Relaxed crystal structures

Lu2Sn2O7 (Fd-3m), relaxed in HSEsol:
{"group": "Fd-3m", "origin": 2, "cell": {"a": 10.223}, "sites": [["Lu", "16c", 0, 0, 0], ["Sn", "16d", 0.5, 0.5, 0.5], ["O", "8a", 0.125, 0.125, 0.125], ["O", "48f", 0.4101, 0.125, 0.125]]}
